Nb3Ru4Ti (I4/mmm)

This crystal was derived from Nb3Ru4Cu (I4/mmm; itself a constructed crystal) by replacing Cu by Ti.

We optimised the atoms and lattice with plane-wave PBEsol in our DFT code, keeping the symmetry. We then ran the hybrid HSE06 (our DFT code) on the result. For comparison we relaxed it with the machine-learned potential PET-OMat-S.

Computing times, on virtual CPUs of a shared AMD EPYC server
Method | k-points | One run
PBEsol (our DFT code) | 9×9×9 | 47 s on 1 CPU
r2SCAN (VASP) | 9×9×9 | not given
HSE06 (our DFT code) | 7×7×7 | 58 s on 6 CPUs
PET-OMat-S | n/a | under 1 s on 1 CPU
One run is the wall time to compute the 8-atom cell from scratch, at fixed geometry with those k-points, plus any analysis of its bands, orbitals and charges, which differs between methods.

HSE06 tends to make a metal's bands too wide and its moments too large, so a GGA is often nearer to measurement. The density of states is a broadened average over interpolated bands, and can be 20% or more from the value at the Fermi level itself.

The crystal is tetragonal (I4/mmm). Its primitive cell in extended XYZ format, in Å:
8
Lattice="0 -4.3008 0 -4.3008 0 0 2.1504 -2.1504 -6.5541" pbc="T T T"
Ti -2.15 -2.15 0
Nb 0 0 0
Nb -2.15 -2.15 -3.265
Nb 0 -4.301 -3.289
Ru -2.15 -4.301 -5.019
Ru 0 -2.15 -1.535
Ru 0 -2.15 -5.019
Ru -2.15 -4.301 -1.535

Property | PBEsol | HSE06 | PET-OMat-S
Formation energy (eV/atom) | −0.327 | n/a | −0.313
Volume per atom (Å³) | 15.15 | n/a | 15.77
Bulk modulus (GPa) | 249 | n/a | 220
Density of states at E_F (states/eV per atom) | 0.91 | 0.72 | n/a
Shear modulus (GPa) | 82 | n/a | 72
Debye temperature from elasticity (K) | 388 | n/a | 364
Highest phonon at Γ (cm⁻¹) | 277 | n/a | 268

It has no band gap in PBEsol, and the states at the Fermi level are mainly Nb d and Ru d. It has none in HSE06 either.

At 0 K, PBEsol finds no imaginary vibration at the zone centre, though PET-OMat-S finds it unstable, with imaginary vibration in a supercell of 32 atoms (down to 68i cm⁻¹).